Relaxed surfaces of Y4NiPdRh2 (R-3m)

Miller indices refer to the conventional cell with roughly a = 4.8 Å, c = 23.5 Å. A slab's termination, or an adsorbate's site, needn't be the most stable one. Unless it was free, the lattice is the bulk crystal's, which may come from another functional.

A (11-20) slab (5 Ni, 5 Pd, 10 Rh and 20 Y atoms), relaxed in PBEsol:
40
Lattice="8.3078 0 0 -2.7703 7.8339 0 0 0 24.8948" pbc="T T F"
Y 2.714 0.91 7.605
Y -0.059 2.88 7.619
Y 5.596 4.953 7.619
Y 2.824 6.924 7.605
Pd 2.769 3.917 7.792
Rh 5.523 1.986 7.922
Rh 0.015 5.848 7.922
Ni 0 0 7.986
Ni -1.385 3.917 9.935
Pd 4.154 0 9.995
Rh 1.38 1.93 9.973
Y 4.178 2.963 10.038
Y 1.36 4.871 10.038
Rh 4.157 5.904 9.973
Y 6.945 1.006 10.092
Y -1.407 6.828 10.092
Ni 0 0 12.447
Y 2.729 0.971 12.447
Rh 5.511 1.973 12.447
Y -0.034 2.929 12.447
Pd 2.769 3.917 12.447
Y 5.571 4.904 12.447
Rh 0.026 5.861 12.447
Y 2.809 6.863 12.447
Y 6.945 1.006 14.803
Y -1.407 6.828 14.803
Pd 4.154 0 14.9
Rh 1.38 1.93 14.922
Y 4.178 2.963 14.857
Y 1.36 4.871 14.857
Rh 4.157 5.904 14.922
Ni -1.385 3.917 14.96
Ni 0 0 16.909
Rh 5.523 1.986 16.973
Rh 0.015 5.848 16.973
Pd 2.769 3.917 17.103
Y 2.714 0.91 17.289
Y -0.059 2.88 17.276
Y 5.596 4.953 17.276
Y 2.824 6.924 17.289

A (01-18) slab (5 Ni, 5 Pd, 10 Rh and 20 Y atoms), relaxed in PBEsol:
40
Lattice="4.7974 0 0 0 13.5681 0 0 0 24.9677" pbc="T T F"
Y 0 1.669 7.613
Y 0 11.845 7.631
Y 0 5.129 7.659
Y 0 8.481 7.673
Pd 2.399 3.389 7.854
Rh 2.399 0.003 7.95
Rh 2.399 6.779 7.952
Ni 2.399 10.176 7.987
Pd 0 0.011 10.035
Rh 0 3.395 10.002
Ni 0 6.77 9.967
Rh 0 10.172 10.012
Y 2.399 1.719 10.125
Y 2.399 5.106 10.114
Y 2.399 8.454 10.073
Y 2.399 11.859 10.081
Y 0 5.056 12.442
Y 0 8.448 12.439
Rh 2.399 0.009 12.48
Y 0 1.725 12.526
Ni 2.399 3.391 12.484
Rh 2.399 6.772 12.487
Pd 2.399 10.175 12.484
Y 0 11.902 12.529
Y 2.399 5.062 14.843
Y 2.399 1.675 14.854
Pd 0 6.77 14.932
Y 2.399 8.491 14.887
Y 2.399 11.895 14.895
Ni 0 0.011 15
Rh 0 3.386 14.966
Rh 0 10.177 14.956
Rh 2.399 0.002 17.015
Rh 2.399 6.779 17.017
Ni 2.399 10.174 16.981
Pd 2.399 3.392 17.114
Y 0 1.652 17.309
Y 0 8.504 17.337
Y 0 11.868 17.294
Y 0 5.112 17.354

A (0001) slab (4 Ni, 4 Pd, 8 Rh and 16 Y atoms), relaxed in PBEsol:
32
Lattice="4.7974 0 0 0 8.3093 0 0 0 30.965" pbc="T T F"
Pd 0 8.3 8.055
Y 2.399 1.388 8.617
Y 0 5.523 8.644
Rh 0 2.784 9.711
Rh 2.399 6.889 9.657
Y 2.399 4.151 10.611
Y 0 8.3 10.699
Ni 0 5.514 11.422
Ni 2.399 1.397 11.465
Y 0 2.779 12.504
Y 2.399 6.904 12.495
Rh 2.399 4.153 13.546
Rh 0 8.301 13.597
Y 2.399 1.388 14.447
Y 0 5.531 14.448
Pd 0 2.77 15.498
Pd 2.399 6.924 15.467
Y 2.399 4.163 16.517
Y 0 8.306 16.518
Rh 2.399 1.394 17.368
Rh 0 5.541 17.419
Y 0 2.79 18.47
Y 2.399 6.915 18.461
Ni 2.399 4.181 19.543
Ni 0 8.297 19.5
Y 2.399 1.394 20.266
Y 0 5.543 20.354
Rh 0 2.805 21.308
Rh 2.399 6.91 21.254
Y 2.399 4.171 22.321
Y 0 8.306 22.348
Pd 2.399 1.395 22.91

A (01-15) slab (8 Ni, 8 Pd, 16 Rh and 32 Y atoms), relaxed in PBEsol:
64
Lattice="9.5948 0 0 2.3987 10.4545 0 0 0 27.7507" pbc="T T F"
Y 4.858 8.992 8.169
Y 9.53 8.992 8.165
Ni 2.396 10.025 8.233
Rh 7.196 7.31 8.748
Rh 2.398 7.357 8.712
Y 4.772 5.622 8.752
Y 9.622 5.625 8.751
Y 9.596 2.1 9.343
Pd 2.408 3.919 9.317
Pd 7.185 3.926 9.308
Y 4.794 2.12 9.42
Rh 2.389 0.524 10.077
Rh 7.206 0.518 10.078
Y 7.197 9.34 10.528
Y 2.397 9.302 10.605
Ni 4.818 7.666 10.671
Ni 9.575 7.661 10.659
Y 2.402 6.077 11.175
Y 7.194 6.077 11.178
Rh 4.792 4.39 11.398
Rh 9.6 4.42 11.406
Y 2.39 2.801 11.876
Y 7.204 2.808 11.86
Pd 4.801 1.226 12.245
Pd 9.591 1.237 12.249
Y 4.806 9.873 12.737
Y 9.586 9.872 12.741
Rh 7.194 8.223 13.199
Rh 2.402 8.192 13.254
Y 4.802 6.548 13.481
Y 9.592 6.545 13.472
Ni 7.193 4.944 13.877
Ni 2.402 4.957 13.873
Y 4.793 3.354 14.269
Y 9.597 3.356 14.279
Rh 7.193 1.709 14.497
Rh 2.4 1.678 14.552
Y 0.008 0.029 15.009
Y 4.789 0.029 15.014
Pd 4.794 8.676 15.506
Pd 9.598 8.665 15.501
Y 2.391 7.094 15.891
Y 7.205 7.101 15.874
Rh 9.589 5.481 16.345
Rh 4.803 5.512 16.353
Y 2.4 3.825 16.573
Y 7.193 3.825 16.575
Y 7.198 0.599 17.145
Ni 4.776 2.236 17.08
Ni 9.614 2.241 17.091
Y 2.398 0.561 17.223
Rh 2.389 9.384 17.672
Rh 7.206 9.378 17.674
Y 4.8 7.782 18.331
Pd 2.409 5.976 18.443
Pd 7.187 5.982 18.434
Y 9.594 7.801 18.408
Rh 7.197 2.544 19.038
Rh 2.398 2.592 19.003
Y 4.822 4.28 18.999
Y 9.568 4.277 19
Ni 9.598 10.331 19.518
Y 4.737 0.909 19.581
Y 9.659 0.91 19.586

A (12-38) slab (8 Ni, 8 Pd, 16 Rh and 32 Y atoms), relaxed in PBEsol:
64
Lattice="9.5935 0 0 4.7954 11.7509 0 0 0 25.0366" pbc="T T F"
Y 2.375 1.118 7.675
Y 7.219 1.182 7.707
Y 7.058 7.084 7.74
Y 12.139 7.147 7.738
Pd 2.433 4.079 7.874
Rh 7.228 9.976 8.024
Rh 11.958 10.036 8.039
Ni 7.158 4.123 8.078
Y 9.566 4.805 8.881
Y 4.787 10.606 8.923
Y 4.818 4.822 9.025
Y 9.601 10.719 8.987
Rh 4.8 1.876 9.137
Rh 9.594 1.852 9.138
Pd 9.593 7.735 9.076
Ni 4.805 7.671 9.267
Ni 7.205 0.099 10.259
Rh 11.99 5.985 10.312
Pd 2.387 0.077 10.37
Rh 7.197 5.944 10.359
Y 2.421 2.987 10.476
Y 7.172 2.954 10.489
Y 7.177 8.851 10.528
Y 12.008 8.891 10.548
Pd 9.591 3.95 11.75
Y 4.835 0.946 11.787
Y 9.549 0.895 11.753
Ni 4.797 3.909 11.797
Y 4.768 6.792 11.824
Y 9.62 6.838 11.794
Rh 9.583 9.801 11.846
Rh 4.804 9.765 11.865
Rh 7.202 1.949 13.191
Rh 2.388 1.985 13.172
Y 7.166 4.912 13.242
Y 2.424 4.958 13.213
Ni 11.989 7.841 13.24
Pd 7.194 7.8 13.287
Y 11.95 10.805 13.25
Y 7.237 10.855 13.284
Y 4.777 2.859 14.489
Y 9.609 2.9 14.508
Y 9.613 8.796 14.548
Y 4.771 8.763 14.56
Rh 4.795 5.765 14.725
Rh 9.589 5.806 14.677
Pd 4.804 11.673 14.667
Ni 9.58 11.651 14.777
Ni 2.387 4.079 15.77
Rh 7.191 9.898 15.899
Rh 11.986 9.874 15.9
Y 7.185 1.031 16.05
Pd 7.192 4.015 15.96
Y 11.968 6.928 16.011
Y 2.404 1.144 16.114
Y 7.219 6.945 16.156
Rh 4.828 1.714 16.997
Rh 9.557 1.774 17.013
Ni 9.627 7.627 16.959
Pd 4.759 7.671 17.163
Y 4.647 4.603 17.299
Y 9.727 4.666 17.296
Y 9.566 10.568 17.33
Y 4.817 10.632 17.362

A (10-10) slab (8 Ni, 8 Pd, 16 Rh and 32 Y atoms), relaxed in PBEsol:
64
Lattice="4.7974 0 0 0 23.4975 0 0 0 24.9942" pbc="T T F"
Y 0 2.697 7.674
Y 0 8.486 7.713
Y 0 14.583 7.672
Y 0 20.392 7.706
Pd 0 11.592 7.851
Rh 0 5.63 7.967
Rh 0 17.44 8.05
Ni 0 23.298 8.062
Y 2.399 5.036 8.896
Y 2.399 10.793 8.918
Y 2.399 22.665 8.937
Y 2.399 16.718 8.98
Rh 2.399 2.05 9.137
Rh 2.399 13.811 9.104
Pd 2.399 19.702 9.108
Ni 2.399 7.981 9.187
Pd 0 3.842 10.33
Rh 0 9.687 10.303
Ni 0 15.567 10.272
Rh 0 21.469 10.322
Y 0 12.731 10.429
Y 0 0.914 10.502
Y 0 6.817 10.505
Y 0 18.53 10.524
Pd 2.399 11.714 11.738
Y 2.399 14.771 11.747
Ni 2.399 0.008 11.765
Y 2.399 2.96 11.766
Rh 2.399 5.865 11.8
Y 2.399 8.801 11.774
Y 2.399 20.661 11.792
Rh 2.399 17.647 11.859
Rh 0 13.683 13.135
Rh 0 1.968 13.194
Y 0 4.872 13.229
Ni 0 7.825 13.229
Y 0 10.669 13.202
Y 0 16.559 13.247
Y 0 22.529 13.22
Pd 0 19.616 13.256
Y 2.399 1.016 14.49
Y 2.399 6.919 14.492
Y 2.399 12.8 14.47
Y 2.399 18.599 14.565
Pd 2.399 3.991 14.664
Rh 2.399 9.86 14.672
Ni 2.399 15.763 14.723
Rh 2.399 21.643 14.691
Ni 0 23.349 15.807
Rh 0 5.783 15.857
Pd 0 11.628 15.886
Rh 0 17.519 15.89
Y 0 14.612 16.014
Y 0 2.797 16.098
Y 0 8.665 16.058
Y 0 20.537 16.076
Ni 2.399 8.032 16.932
Rh 2.399 13.89 16.944
Rh 2.399 2.202 17.027
Pd 2.399 19.738 17.143
Y 2.399 5.136 17.32
Y 2.399 10.938 17.288
Y 2.399 16.747 17.322
Y 2.399 22.844 17.281

A (1 0 -1 16) slab (8 Ni, 8 Pd, 16 Rh and 32 Y atoms), relaxed in PBEsol:
64
Lattice="4.7974 0 0 0 23.5017 0 0 0 25.0782" pbc="T T F"
Y 0 1.1 7.713
Y 0 7.124 7.734
Y 0 12.959 7.716
Y 0 18.831 7.765
Pd 0 4.082 7.916
Rh 0 21.772 8.023
Rh 0 9.98 8.08
Ni 0 15.853 8.087
Y 2.399 16.56 8.911
Y 2.399 4.804 9.037
Y 2.399 10.696 8.983
Y 2.399 22.393 8.972
Rh 2.399 1.841 9.14
Pd 2.399 7.732 9.174
Rh 2.399 13.636 9.184
Ni 2.399 19.417 9.201
Ni 0 0.078 10.283
Rh 0 17.71 10.335
Rh 0 5.962 10.371
Pd 0 11.84 10.407
Y 0 2.937 10.51
Y 0 14.749 10.509
Y 0 20.622 10.497
Y 0 8.862 10.611
Y 2.399 0.916 11.735
Ni 2.399 3.927 11.77
Pd 2.399 15.688 11.827
Y 2.399 18.566 11.765
Rh 2.399 21.52 11.845
Y 2.399 6.808 11.883
Rh 2.399 9.8 11.892
Y 2.399 12.677 11.866
Rh 0 1.947 13.186
Y 0 4.939 13.195
Rh 0 13.729 13.234
Y 0 22.572 13.212
Ni 0 7.82 13.308
Y 0 10.831 13.344
Y 0 16.683 13.313
Pd 0 19.561 13.251
Y 2.399 2.885 14.468
Y 2.399 8.81 14.568
Y 2.399 14.627 14.582
Y 2.399 20.5 14.569
Rh 2.399 5.785 14.707
Rh 2.399 17.539 14.743
Pd 2.399 23.409 14.671
Ni 2.399 11.669 14.795
Pd 0 4.015 15.904
Rh 0 9.906 15.938
Ni 0 15.832 15.877
Rh 0 21.613 15.894
Y 0 6.943 16.041
Y 0 1.051 16.095
Y 0 12.856 16.106
Y 0 18.689 16.167
Rh 2.399 1.767 16.999
Ni 2.399 19.396 16.991
Rh 2.399 13.477 17.055
Pd 2.399 7.665 17.163
Y 2.399 4.623 17.344
Y 2.399 16.418 17.313
Y 2.399 10.647 17.365
Y 2.399 22.29 17.362

A (11-23) slab (10 Ni, 10 Pd, 20 Rh and 40 Y atoms), relaxed in PBEsol:
80
Lattice="8.3093 0 0 -2.7698 16.3831 0 0 0 26.7677" pbc="T T F"
Pd 5.946 4.821 7.768
Y 0.376 4.058 8.042
Y -0.761 12.198 8.065
Y 5.744 2.156 8.494
Y 4.392 10.431 8.547
Rh 2.949 2.913 8.634
Rh 1.618 11.084 8.711
Y 2.8 0.333 9.014
Y 1.452 8.485 8.996
Ni 0.166 1.544 9.141
Ni -1.202 9.78 9.155
Y 6.799 6.896 9.461
Y 5.413 15.072 9.518
Rh 4.14 7.916 9.649
Rh 2.742 16.028 9.674
Y 4.051 4.983 9.935
Y 2.645 13.192 10
Pd 1.216 5.829 10.051
Pd -0.168 14.045 10.063
Rh 5.663 12.198 10.324
Rh 6.993 3.977 10.384
Ni 4.25 2.101 10.939
Y 1.506 2.947 10.986
Ni 2.877 10.242 10.976
Y 0.147 11.123 11.041
Y 6.969 1.235 11.443
Y 5.596 9.415 11.452
Rh 1.365 0.154 11.597
Rh 0.006 8.345 11.604
Y 2.735 7.544 11.989
Y 1.342 15.765 12.003
Pd 5.532 6.52 12.091
Pd 4.152 14.731 12.131
Y -0.068 5.57 12.513
Y -1.445 13.781 12.53
Rh 2.796 4.701 12.781
Rh 1.424 12.917 12.796
Y 5.476 3.723 12.909
Y 4.085 11.927 12.894
Ni 0 2.81 13.384
Ni -1.385 11.001 13.384
Y 2.833 1.896 13.859
Y 1.455 10.075 13.874
Rh 5.513 0.918 13.987
Rh 4.115 9.085 13.972
Y -1.325 8.222 14.238
Y 0.068 0.049 14.255
Pd 1.388 7.271 14.637
Pd 0.008 15.483 14.677
Y 4.197 6.238 14.764
Y 2.804 14.458 14.778
Rh 6.945 5.465 15.17
Rh 5.533 13.657 15.164
Y 1.341 4.384 15.325
Y -0.057 12.587 15.316
Y 5.393 10.879 15.726
Y 6.803 2.672 15.782
Ni 4.059 3.518 15.828
Ni 2.663 11.761 15.791
Rh 1.317 1.642 16.384
Rh -0.123 9.804 16.443
Pd 5.708 7.957 16.705
Pd 4.324 16.174 16.717
Y 4.258 0.637 16.832
Y 2.895 8.81 16.768
Rh 2.797 5.974 17.094
Rh 1.399 14.087 17.118
Y 0.126 6.93 17.25
Y -1.26 15.106 17.306
Ni -0.166 4.076 17.627
Ni -1.568 12.223 17.613
Y 5.509 5.286 17.754
Y 4.088 13.518 17.771
Rh 5.36 2.706 18.134
Rh 3.921 10.919 18.057
Y 1.148 11.571 18.22
Y 2.565 3.463 18.274
Y 7.933 1.561 18.726
Y 6.301 9.804 18.703
Pd 2.364 0.798 19

A (02-21) slab (10 Ni, 10 Pd, 20 Rh and 40 Y atoms), relaxed in PBEsol:
80
Lattice="9.5948 0 0 -2.3987 15.7261 0 0 0 25.6463" pbc="T T F"
Y 0.005 14.572 7.963
Y 4.795 14.552 8.009
Pd -0.007 11.768 8.056
Y 2.397 4.617 8.442
Y 7.196 4.612 8.445
Rh 7.187 1.595 8.55
Rh 2.409 1.661 8.568
Y 7.194 10.445 8.856
Y 2.396 10.453 8.857
Ni 2.406 7.501 9.076
Ni 7.187 7.489 9.072
Rh 2.408 13.555 9.274
Rh 7.185 13.557 9.269
Y 0.001 0.799 9.418
Y 4.798 0.789 9.441
Pd -0.001 3.764 9.738
Pd 4.797 3.757 9.729
Y 4.797 6.735 9.896
Y -0.001 6.757 9.887
Rh -0.001 9.581 10.312
Rh 4.794 9.559 10.358
Y 4.798 12.42 10.501
Y -0.002 12.464 10.603
Ni -0.008 15.335 10.657
Ni 4.806 15.299 10.658
Y 2.402 2.505 11.106
Y 7.193 2.493 11.097
Rh 2.393 5.445 11.125
Rh 7.201 5.438 11.122
Y 2.395 8.382 11.582
Y 7.198 8.378 11.581
Pd 2.412 11.282 11.678
Pd 7.18 11.274 11.668
Y 2.411 14.333 12.004
Y 7.183 14.333 12.004
Rh -0.001 1.445 12.284
Rh 4.798 1.461 12.36
Y -0.001 4.477 12.507
Y 4.799 4.466 12.507
Ni 0 7.314 12.823
Ni 4.797 7.314 12.823
Y 0.001 10.152 13.14
Y 4.796 10.163 13.139
Rh 4.797 13.168 13.286
Rh 0.001 13.183 13.362
Y 2.411 0.296 13.643
Y 7.183 0.296 13.642
Pd 7.182 3.346 13.968
Pd 2.415 3.355 13.978
Y 7.2 6.247 14.065
Y 2.397 6.251 14.065
Rh 2.394 9.191 14.524
Rh 7.202 9.183 14.522
Y 2.402 12.135 14.549
Y 7.193 12.124 14.54
Y 0.002 2.165 15.043
Ni 7.204 15.019 14.99
Ni 2.39 15.056 14.988
Y 4.797 2.208 15.146
Rh 0.001 5.047 15.334
Rh 4.801 5.07 15.289
Y 0.001 7.872 15.759
Y 4.798 7.893 15.751
Pd 0.001 10.865 15.908
Pd 4.798 10.872 15.917
Y -0.001 13.83 16.229
Y 4.797 13.84 16.205
Rh 2.41 1.072 16.377
Rh 7.186 1.074 16.372
Ni 2.408 7.139 16.574
Ni 7.189 7.128 16.57
Y 2.401 4.183 16.791
Y 7.199 4.175 16.79
Rh 2.408 13.033 17.096
Rh 7.186 12.968 17.078
Y 2.398 10.017 17.201
Y 7.198 10.011 17.204
Y 4.8 0.077 17.638
Pd 0.007 2.86 17.591
Y -0.005 0.057 17.683
